Relaxed structures: I-4 Ni3P(101) on R-3 MgTiO3(0001)

2 cells of Ni3P(101) on 4 of MgTiO3(0001), with [010] along [10-10]; the film is strained by +2.5% and −1.2% in the plane and −0.5% along its normal. The learned potential PET-MAD placed the film on the substrate, for up to three pairs of terminations. DFT then relaxed up to 6 Å on each side of the interface, with the rest of the substrate held and the rest of the film rigid, and the same atoms of each slab alone.

The interface (32 Mg, 72 Ni, 96 O, 24 P and 32 Ti atoms), relaxed in r2SCAN+rVV10:
256
Lattice="0 8.7375 0 -10.0892 0 0 0 0 43.2" pbc="T T F"
Mg -7.57 4.367 6.977
Mg -2.525 4.367 6.977
Mg -5.047 8.736 6.977
Mg -0.003 8.736 6.977
O -8.228 0.048 7.307
O -3.183 0.048 7.307
O -6.02 1.589 7.306
O -0.976 1.589 7.306
O -8.459 2.729 7.309
O -3.414 2.729 7.309
O -5.705 4.417 7.307
O -0.661 4.417 7.307
O -8.543 5.957 7.306
O -3.498 5.957 7.306
O -5.937 7.098 7.309
O -0.892 7.098 7.309
Ti -5.048 2.912 8.131
Ti -0.003 2.912 8.131
Ti -7.57 7.28 8.131
Ti -2.526 7.28 8.131
Ti -7.57 1.456 8.64
Ti -2.525 1.456 8.64
Ti -5.048 5.825 8.64
Ti -0.003 5.825 8.64
O -9.242 1.59 9.505
O -4.197 1.59 9.505
O -6.613 2.838 9.504
O -1.569 2.838 9.504
O -9.369 4.308 9.504
O -4.325 4.308 9.504
O -6.719 5.959 9.505
O -1.675 5.959 9.505
O -9.136 7.207 9.504
O -4.091 7.207 9.504
O -6.847 8.677 9.504
O -1.802 8.677 9.504
Mg -5.045 0.001 10.456
Mg 0 0.001 10.456
Mg -7.567 4.369 10.456
Mg -2.523 4.369 10.456
Mg -5.045 2.913 10.997
Mg 0 2.913 10.997
Mg -7.567 7.282 10.997
Mg -2.523 7.282 10.997
O -8.551 0.084 11.921
O -3.506 0.084 11.921
O -5.886 1.29 11.921
O -0.842 1.29 11.921
O -8.264 2.995 11.921
O -3.219 2.995 11.921
O -6.029 4.453 11.921
O -0.984 4.453 11.921
O -8.409 5.659 11.921
O -3.364 5.659 11.921
O -5.741 7.363 11.921
O -0.697 7.363 11.921
Ti -7.567 1.456 12.723
Ti -2.522 1.456 12.723
Ti -5.045 5.825 12.723
Ti 0 5.825 12.723
Ti -5.045 0 13.337
Ti 0 0 13.337
Ti -7.567 4.369 13.337
Ti -2.522 4.369 13.337
O -6.725 0.166 14.139
O -1.681 0.166 14.139
O -9.105 1.372 14.139
O -4.061 1.372 14.139
O -6.87 2.83 14.139
O -1.826 2.83 14.139
O -9.247 4.535 14.139
O -4.203 4.535 14.139
O -6.583 5.741 14.139
O -1.538 5.741 14.139
O -9.393 7.199 14.139
O -4.348 7.199 14.139
Mg -5.045 2.913 15.035
Mg 0 2.913 15.035
Mg -7.567 7.281 15.035
Mg -2.522 7.281 15.035
Mg -7.567 1.456 15.627
Mg -2.522 1.456 15.627
Mg -5.045 5.825 15.627
Mg 0 5.825 15.627
O -5.741 1.538 16.523
O -0.697 1.538 16.523
O -8.551 2.996 16.523
O -3.506 2.996 16.523
O -5.886 4.203 16.523
O -0.842 4.203 16.523
O -8.264 5.907 16.523
O -3.219 5.907 16.523
O -6.029 7.365 16.523
O -0.984 7.365 16.523
O -8.409 8.572 16.523
O -3.364 8.572 16.523
Ti -5.045 0 17.325
Ti 0 0 17.325
Ti -7.567 4.369 17.325
Ti -2.522 4.369 17.325
Ti -5.045 2.913 17.938
Ti 0 2.913 17.938
Ti -7.567 7.281 17.938
Ti -2.522 7.281 17.938
O -9.393 1.374 18.741
O -4.348 1.374 18.741
O -6.725 3.078 18.741
O -1.681 3.078 18.741
O -9.105 4.285 18.741
O -4.061 4.285 18.741
O -6.87 5.743 18.741
O -1.826 5.743 18.741
O -9.247 7.447 18.741
O -4.203 7.447 18.741
O -6.583 8.654 18.741
O -1.538 8.654 18.741
Mg -5.04 5.82 19.643
Mg -2.53 1.442 19.657
Mg -7.57 1.474 19.66
Mg -10.079 5.824 19.66
Mg -10.076 8.735 20.092
Mg -2.535 4.369 20.241
Mg -5.035 8.722 20.227
Mg -7.57 4.376 20.26
O -3.234 0.042 21.134
O -6.039 1.507 21.115
O -8.425 2.742 21.147
O -3.356 2.72 21.114
O -5.706 4.407 21.123
O -0.686 4.445 21.123
O -3.517 5.921 21.162
O -8.543 5.957 21.165
O -5.895 7.12 21.165
O -0.803 7.255 21.236
O -8.419 0.048 21.299
O -0.858 1.419 21.251
Ti -5.045 2.855 21.983
Ti -10.079 2.972 22.041
Ti -7.487 7.253 22.1
Ti -2.539 7.283 22.08
Ti -2.568 1.449 22.527
Ti -7.51 1.458 22.546
Ti -5.034 5.741 22.517
Ti -10.059 5.837 22.537
Mg -0.016 0.064 22.726
O -1.646 5.952 23.243
O -4.215 1.562 23.311
O -1.549 2.786 23.277
O -6.589 2.85 23.262
O -4.279 4.227 23.347
O -9.38 4.331 23.32
O -6.723 5.891 23.28
O -6.816 8.672 23.334
O -1.891 8.671 23.319
O -9.153 1.651 23.445
O -4.112 7.056 23.496
O -9.186 7.217 23.477
Mg -2.351 4.358 23.991
Mg -7.585 4.313 24.066
Mg -5.045 8.723 24.128
Ni -4.494 3.63 25.26
Ni -9.496 7.783 25.309
Ni -9.119 1.74 25.401
Ni -4.056 6.29 25.455
P -0.813 0.613 25.979
P -5.841 5.092 26.081
Ni -7.252 0.469 26.337
Ni -4.827 1.385 26.531
Ni -6.796 3.098 26.482
P -9.022 3.595 26.521
Ni -2.371 4.859 26.474
Ni -9.918 5.64 26.489
Ni -1.774 7.41 26.459
P -3.976 8.072 26.605
P -3.169 2.891 26.839
Ni -0.907 2.627 26.895
P -8.183 7.261 26.892
Ni -5.947 7.04 26.981
Ni -2.568 0.83 27.424
Ni -7.668 5.186 27.436
Ni -9.65 0.023 27.602
Ni -4.62 4.387 27.665
P -6.402 1.515 28.026
P -1.328 5.891 28.046
Ni -8.535 2.077 28.07
Ni -3.494 6.471 28.103
Ni -9.866 4.231 28.584
Ni -4.826 8.646 28.627
Ni -2.268 3.889 28.71
Ni -7.328 8.296 28.692
Ni -4.235 2.247 28.886
Ni -9.294 6.599 28.873
Ni -1.343 7.899 29.044
Ni -6.416 3.513 29.056
Ni -0.876 1.711 29.235
Ni -5.936 6.065 29.262
P -2.832 0.654 29.677
P -7.893 5.013 29.681
Ni -9.123 0.417 30.118
Ni -4.067 4.792 30.131
Ni -6.635 1.338 30.288
Ni -8.672 2.997 30.347
Ni -1.589 5.717 30.286
Ni -3.619 7.382 30.362
P -0.8 3.528 30.459
P -5.848 7.895 30.464
Ni -2.727 2.543 30.839
P -5.077 2.973 30.807
Ni -7.772 6.912 30.839
P -0.032 7.339 30.808
Ni -4.458 0.809 31.315
Ni -9.502 5.178 31.315
Ni -1.558 0.116 31.392
Ni -6.602 4.484 31.392
P -8.225 1.481 31.863
P -3.18 5.85 31.863
Ni -0.274 2.026 31.995
Ni -5.318 6.395 31.995
Ni -1.623 4.245 32.43
Ni -6.668 8.614 32.43
Ni -4.14 3.927 32.52
Ni -9.185 8.296 32.52
Ni -6.141 2.271 32.665
Ni -1.096 6.64 32.665
Ni -8.294 3.527 32.879
Ni -3.25 7.896 32.879
Ni -2.789 1.733 33.12
Ni -7.834 6.102 33.12
P -4.754 0.651 33.566
P -9.798 5.02 33.566
Ni -0.921 0.421 33.93
Ni -5.966 4.79 33.93
Ni -8.61 1.364 34.034
Ni -3.565 5.733 34.034
Ni -0.432 3.012 34.264
P -2.694 3.574 34.315
Ni -5.476 7.381 34.264
P -7.738 7.943 34.315
P -6.974 2.95 34.64
P -1.93 7.318 34.64
Ni -4.652 2.548 34.697
Ni -9.696 6.916 34.697
Ni -6.43 0.841 35.041
Ni -1.385 5.21 35.041
Ni -3.428 0.139 35.173
Ni -8.472 4.508 35.173
Ni -2.18 2.04 35.709
Ni -7.225 6.409 35.709
P -0.091 1.5 35.847
P -5.136 5.868 35.847
Ni -3.651 4.298 36.081
Ni -8.695 8.667 36.081
Ni -8.248 2.364 36.255
Ni -6.167 4.014 36.275
Ni -3.203 6.732 36.255
Ni -1.123 8.383 36.275

The strained slab of I-4 Ni3P(101) alone (72 Ni and 24 P atoms), relaxed in r2SCAN+rVV10:
96
Lattice="0 8.7375 0 -10.0892 0 0 0 0 24" pbc="T T F"
Ni -4.447 3.472 6.546
Ni -9.492 7.841 6.546
Ni -9.025 1.639 6.875
Ni -3.98 6.008 6.875
P -0.824 0.59 7.086
P -5.868 4.959 7.086
Ni -7.17 0.361 7.498
Ni -2.125 4.729 7.498
Ni -4.798 1.292 7.628
Ni -6.792 2.98 7.562
Ni -9.843 5.66 7.628
Ni -1.747 7.349 7.562
P -9.019 3.6 7.677
P -3.975 7.969 7.677
P -3.111 2.841 8.04
P -8.155 7.21 8.04
Ni -0.873 2.547 8.098
Ni -5.917 6.916 8.098
Ni -2.565 0.741 8.564
Ni -7.609 5.109 8.564
Ni -9.654 0.058 8.81
Ni -4.609 4.427 8.81
P -6.335 1.492 9.155
P -1.291 5.861 9.155
Ni -8.446 2.072 9.299
Ni -3.401 6.44 9.299
Ni -9.839 4.217 9.727
Ni -4.795 8.585 9.727
Ni -2.249 3.894 9.836
Ni -7.293 8.262 9.836
Ni -4.214 2.216 10.01
Ni -9.258 6.584 10.01
Ni -6.369 3.496 10.197
Ni -1.325 7.865 10.197
Ni -0.867 1.684 10.412
Ni -5.912 6.053 10.412
P -2.818 0.626 10.82
P -7.863 4.995 10.82
Ni -9.092 0.404 11.281
Ni -4.048 4.773 11.281
Ni -6.619 1.324 11.426
Ni -1.575 5.693 11.426
Ni -8.652 3.001 11.52
Ni -3.607 7.37 11.52
P -0.782 3.517 11.606
P -5.827 7.886 11.606
Ni -2.709 2.529 11.985
P -5.053 2.951 11.952
Ni -7.754 6.897 11.985
P -0.008 7.32 11.952
Ni -1.54 0.101 12.539
Ni -4.44 0.795 12.461
Ni -6.584 4.47 12.539
Ni -9.484 5.164 12.461
P -8.207 1.466 13.009
P -3.163 5.835 13.009
Ni -0.256 2.011 13.141
Ni -5.3 6.38 13.141
Ni -1.605 4.23 13.576
Ni -6.65 8.599 13.576
Ni -4.122 3.913 13.666
Ni -9.167 8.281 13.666
Ni -6.122 2.257 13.811
Ni -1.078 6.625 13.811
Ni -8.276 3.513 14.025
Ni -3.232 7.882 14.025
Ni -2.771 1.718 14.266
Ni -7.816 6.087 14.266
P -4.736 0.636 14.713
P -9.78 5.005 14.713
Ni -0.903 0.407 15.076
Ni -5.948 4.775 15.076
Ni -8.592 1.349 15.181
Ni -3.548 5.718 15.181
Ni -0.414 2.998 15.41
Ni -5.458 7.366 15.41
P -2.676 3.56 15.461
P -7.72 7.928 15.461
Ni -4.634 2.533 15.843
P -6.956 2.935 15.787
Ni -9.678 6.902 15.843
P -1.912 7.304 15.787
Ni -6.412 0.826 16.187
Ni -1.367 5.195 16.187
Ni -3.409 0.125 16.319
Ni -8.454 4.493 16.319
Ni -2.162 2.026 16.855
Ni -7.207 6.394 16.855
P -0.073 1.485 16.993
P -5.118 5.854 16.993
Ni -3.633 4.284 17.227
Ni -8.677 8.652 17.227
Ni -8.23 2.349 17.401
Ni -6.149 4 17.421
Ni -3.185 6.718 17.401
Ni -1.105 8.368 17.421

The interface (32 Mg, 72 Ni, 96 O, 24 P and 32 Ti atoms), relaxed in r2SCAN+rVV10:
256
Lattice="0 8.7375 0 -10.0892 0 0 0 0 43.2" pbc="T T F"
Mg -7.57 4.367 6.891
Mg -2.525 4.367 6.891
Mg -5.047 8.736 6.891
Mg -0.003 8.736 6.891
O -8.228 0.048 7.22
O -3.183 0.048 7.22
O -6.02 1.589 7.219
O -0.976 1.589 7.219
O -8.459 2.729 7.222
O -3.414 2.729 7.222
O -5.705 4.417 7.22
O -0.661 4.417 7.22
O -8.543 5.957 7.219
O -3.498 5.957 7.219
O -5.937 7.098 7.222
O -0.892 7.098 7.222
Ti -5.048 2.912 8.044
Ti -0.003 2.912 8.044
Ti -7.57 7.28 8.044
Ti -2.526 7.28 8.044
Ti -7.57 1.456 8.553
Ti -2.525 1.456 8.553
Ti -5.048 5.825 8.553
Ti -0.003 5.825 8.553
O -9.242 1.59 9.418
O -4.197 1.59 9.418
O -6.613 2.838 9.417
O -1.569 2.838 9.417
O -9.369 4.308 9.417
O -4.325 4.308 9.417
O -6.719 5.959 9.418
O -1.675 5.959 9.418
O -9.136 7.207 9.417
O -4.091 7.207 9.417
O -6.847 8.677 9.417
O -1.802 8.677 9.417
Mg -5.045 0.001 10.369
Mg 0 0.001 10.369
Mg -7.567 4.369 10.369
Mg -2.523 4.369 10.369
Mg -5.045 2.913 10.911
Mg 0 2.913 10.911
Mg -7.567 7.282 10.911
Mg -2.523 7.282 10.911
O -8.551 0.084 11.834
O -3.506 0.084 11.834
O -5.886 1.29 11.834
O -0.842 1.29 11.834
O -8.264 2.995 11.834
O -3.219 2.995 11.834
O -6.029 4.453 11.834
O -0.984 4.453 11.834
O -8.409 5.659 11.834
O -3.364 5.659 11.834
O -5.741 7.363 11.834
O -0.697 7.363 11.834
Ti -7.567 1.456 12.636
Ti -2.522 1.456 12.636
Ti -5.045 5.825 12.636
Ti 0 5.825 12.636
Ti -5.045 0 13.25
Ti 0 0 13.25
Ti -7.567 4.369 13.25
Ti -2.522 4.369 13.25
O -6.725 0.166 14.052
O -1.681 0.166 14.052
O -9.105 1.372 14.052
O -4.061 1.372 14.052
O -6.87 2.83 14.052
O -1.826 2.83 14.052
O -9.247 4.535 14.052
O -4.203 4.535 14.052
O -6.583 5.741 14.052
O -1.538 5.741 14.052
O -9.393 7.199 14.052
O -4.348 7.199 14.052
Mg -5.045 2.913 14.948
Mg 0 2.913 14.948
Mg -7.567 7.281 14.948
Mg -2.522 7.281 14.948
Mg -7.567 1.456 15.54
Mg -2.522 1.456 15.54
Mg -5.045 5.825 15.54
Mg 0 5.825 15.54
O -5.741 1.538 16.436
O -0.697 1.538 16.436
O -8.551 2.996 16.436
O -3.506 2.996 16.436
O -5.886 4.203 16.436
O -0.842 4.203 16.436
O -8.264 5.907 16.436
O -3.219 5.907 16.436
O -6.029 7.365 16.436
O -0.984 7.365 16.436
O -8.409 8.572 16.436
O -3.364 8.572 16.436
Ti -5.045 0 17.238
Ti 0 0 17.238
Ti -7.567 4.369 17.238
Ti -2.522 4.369 17.238
Ti -5.045 2.913 17.852
Ti 0 2.913 17.852
Ti -7.567 7.281 17.852
Ti -2.522 7.281 17.852
O -9.393 1.374 18.654
O -4.348 1.374 18.654
O -6.725 3.078 18.654
O -1.681 3.078 18.654
O -9.105 4.285 18.654
O -4.061 4.285 18.654
O -6.87 5.743 18.654
O -1.826 5.743 18.654
O -9.247 7.447 18.654
O -4.203 7.447 18.654
O -6.583 8.654 18.654
O -1.538 8.654 18.654
Mg -7.566 1.462 19.557
Mg -2.509 1.451 19.561
Mg -5.049 5.817 19.597
Mg -0.006 5.835 19.587
Mg -2.522 4.368 20.01
Mg -10.08 0.003 20.165
Mg -7.538 4.37 20.155
Mg -5.073 8.733 20.163
O -3.224 0.068 20.998
O -6.011 1.568 21.049
O -0.987 1.555 21.048
O -8.447 2.762 20.974
O -8.532 5.915 21.042
O -8.204 0.055 21.083
O -5.72 4.476 21.079
O -5.901 7.109 21.089
O -0.861 7.122 21.082
O -3.314 2.911 21.179
O -0.849 4.438 21.171
O -3.407 5.776 21.183
Ti -10.009 2.881 21.925
Ti -2.548 7.335 21.93
Ti -5.119 2.91 22.012
Ti -7.611 7.239 21.95
Ti -7.522 1.447 22.448
Ti -2.551 1.459 22.419
Ti -10.083 5.808 22.479
Ti -5.111 5.848 22.482
Mg -2.546 4.348 22.652
O -9.234 1.575 23.118
O -6.682 2.946 23.135
O -4.108 7.219 23.15
O -4.212 1.59 23.176
O -9.329 4.306 23.175
O -9.128 7.214 23.196
O -1.908 8.662 23.214
O -1.583 2.759 23.348
O -4.374 4.341 23.387
O -1.628 5.914 23.375
O -6.735 6.059 23.374
O -6.761 0.135 23.481
Mg -0.087 0.015 23.744
Mg -7.613 4.403 24.109
Mg -4.806 8.735 24.126
Ni -1.603 2.775 25.303
Ni -1.688 5.407 25.298
Ni -6.844 0.817 25.416
Ni -4.061 4.205 25.414
Ni -6.896 6.879 25.585
P -9.746 1.941 25.856
P -4.807 6.311 25.861
Ni -9.066 8.461 25.917
P -5.675 2.615 26.008
P -0.622 7.079 26.119
Ni -2.967 7.459 26.157
Ni -7.955 3.02 26.315
Ni -1.198 0.461 26.579
Ni -4.021 1.185 26.576
Ni -6.222 4.714 26.617
Ni -9.05 5.596 26.617
P -2.366 4.016 26.926
Ni -5.202 7.962 27.237
P -7.341 8.345 27.168
Ni -0.206 3.571 27.274
Ni -3.885 5.594 27.703
Ni -1.41 5.917 27.747
Ni -8.937 1.234 27.832
Ni -6.413 1.573 27.788
Ni -4.483 3.272 27.881
Ni -2.321 2.076 28.085
Ni -9.588 7.62 28.109
Ni -7.362 6.389 28.157
Ni -2.784 8.244 28.379
Ni -7.842 3.912 28.475
P -0.849 0.566 28.794
P -5.848 4.907 28.793
Ni -4.622 0.775 29.242
Ni -9.722 5.164 29.251
Ni -2.061 4.194 29.365
Ni -7.102 8.567 29.414
Ni -0.033 2.571 29.495
Ni -5.057 6.927 29.463
P -7.892 2.026 29.591
P -2.86 6.376 29.55
P -3.623 2.602 29.887
Ni -5.951 2.994 29.916
P -8.643 6.938 29.952
Ni -0.998 7.383 29.977
Ni -9.294 0.362 30.414
Ni -4.229 4.741 30.403
Ni -2.103 1.113 30.5
Ni -7.105 5.456 30.519
P -0.468 4.078 30.998
P -5.512 8.447 30.998
Ni -8.418 3.545 31.111
Ni -3.373 7.914 31.111
Ni -7.074 1.312 31.544
Ni -2.029 5.681 31.544
Ni -4.55 1.625 31.635
Ni -9.594 5.993 31.635
Ni -2.556 3.296 31.809
Ni -7.6 7.664 31.809
Ni -0.39 2.058 32.013
Ni -5.435 6.426 32.013
Ni -5.936 3.856 32.229
Ni -0.891 8.225 32.229
P -9.025 0.535 32.617
P -3.981 4.904 32.617
Ni -2.742 0.753 33.116
Ni -7.787 5.122 33.116
Ni -0.078 4.236 33.231
Ni -5.123 8.605 33.231
Ni -8.248 2.583 33.347
Ni -3.203 6.951 33.347
P -6.039 2.018 33.425
P -0.994 6.387 33.425
P -1.679 2.543 33.755
Ni -4.117 2.967 33.753
P -6.724 6.912 33.755
Ni -9.162 7.336 33.753
Ni -7.37 0.321 34.103
Ni -2.326 4.689 34.103
Ni -0.137 1.081 34.364
Ni -5.182 5.449 34.364
Ni -6.502 3.561 34.909
Ni -1.457 7.929 34.909
P -8.651 4.119 35.063
P -3.606 8.488 35.063
Ni -5.284 1.363 35.4
Ni -2.726 1.718 35.447
Ni -0.24 5.732 35.4
Ni -7.77 6.087 35.447
Ni -0.593 3.272 35.525
Ni -5.637 7.641 35.525
Ni -8.392 1.984 35.727
Ni -3.347 6.353 35.727
Ni -3.989 3.883 35.909
Ni -9.033 8.252 35.909
P -7.101 0.338 36.374
P -2.057 4.706 36.374

The strained slab of I-4 Ni3P(101) alone (72 Ni and 24 P atoms), relaxed in r2SCAN+rVV10:
96
Lattice="0 8.7375 0 -10.0892 0 0 0 0 24" pbc="T T F"
Ni -6.405 0.702 6.584
Ni -1.36 5.07 6.584
Ni -3.932 4.18 6.728
Ni -8.976 8.549 6.728
P -9.849 1.913 6.762
Ni -1.876 2.478 6.785
P -4.804 6.282 6.762
Ni -6.921 6.848 6.785
P -5.566 2.65 6.993
P -0.518 7.017 6.994
Ni -7.901 2.897 7.149
Ni -2.854 7.264 7.148
Ni -1.153 0.316 7.629
Ni -3.967 1.232 7.597
Ni -6.199 4.686 7.629
Ni -9.009 5.597 7.597
Ni -0.103 3.567 8.232
P -2.319 4.048 8.185
Ni -5.146 7.937 8.231
P -7.363 8.417 8.185
Ni -8.946 1.287 8.772
Ni -6.427 1.666 8.842
Ni -3.902 5.656 8.771
Ni -1.383 6.034 8.842
Ni -4.476 3.283 9.036
Ni -9.521 7.65 9.035
Ni -2.307 2.031 9.201
Ni -7.351 6.401 9.201
Ni -7.839 3.874 9.377
Ni -2.795 8.242 9.376
P -0.815 0.549 9.811
P -5.86 4.918 9.811
Ni -4.622 0.793 10.255
Ni -9.667 5.162 10.255
Ni -2.05 4.224 10.422
Ni -7.094 8.594 10.423
Ni -0.021 2.582 10.5
Ni -5.066 6.952 10.499
P -7.9 2.044 10.599
P -2.855 6.412 10.599
P -3.607 2.599 10.962
Ni -5.992 3.031 10.982
P -8.652 6.968 10.962
Ni -0.947 7.399 10.981
Ni -9.277 0.389 11.428
Ni -4.232 4.758 11.428
Ni -2.071 1.101 11.537
Ni -7.116 5.47 11.538
P -0.46 4.09 12.022
P -5.504 8.458 12.022
Ni -8.41 3.556 12.136
Ni -3.365 7.925 12.136
Ni -7.066 1.323 12.569
Ni -2.021 5.692 12.569
Ni -4.542 1.636 12.659
Ni -9.586 6.005 12.659
Ni -2.548 3.307 12.833
Ni -7.592 7.676 12.833
Ni -0.383 2.069 13.038
Ni -5.427 6.438 13.038
Ni -5.928 3.868 13.254
Ni -0.883 8.236 13.254
P -9.017 0.546 13.642
P -3.973 4.915 13.642
Ni -2.734 0.765 14.14
Ni -7.779 5.133 14.14
Ni -0.07 4.247 14.256
Ni -5.115 8.616 14.256
P -6.031 2.03 14.449
Ni -8.24 2.594 14.372
P -0.987 6.398 14.449
Ni -3.195 6.963 14.372
P -1.671 2.554 14.78
Ni -4.11 2.978 14.777
P -6.716 6.923 14.78
Ni -9.154 7.347 14.777
Ni -7.362 0.332 15.128
Ni -2.318 4.701 15.128
Ni -0.129 1.092 15.388
Ni -5.174 5.461 15.388
Ni -6.494 3.572 15.934
Ni -1.449 7.941 15.934
P -8.643 4.131 16.087
P -3.598 8.5 16.087
Ni -5.277 1.375 16.425
Ni -0.232 5.744 16.425
Ni -2.718 1.73 16.471
Ni -0.585 3.284 16.55
Ni -7.762 6.098 16.471
Ni -5.629 7.652 16.55
Ni -8.384 1.995 16.752
Ni -3.339 6.364 16.752
Ni -3.981 3.895 16.933
Ni -9.025 8.263 16.933
P -7.093 0.349 17.398
P -2.049 4.718 17.398
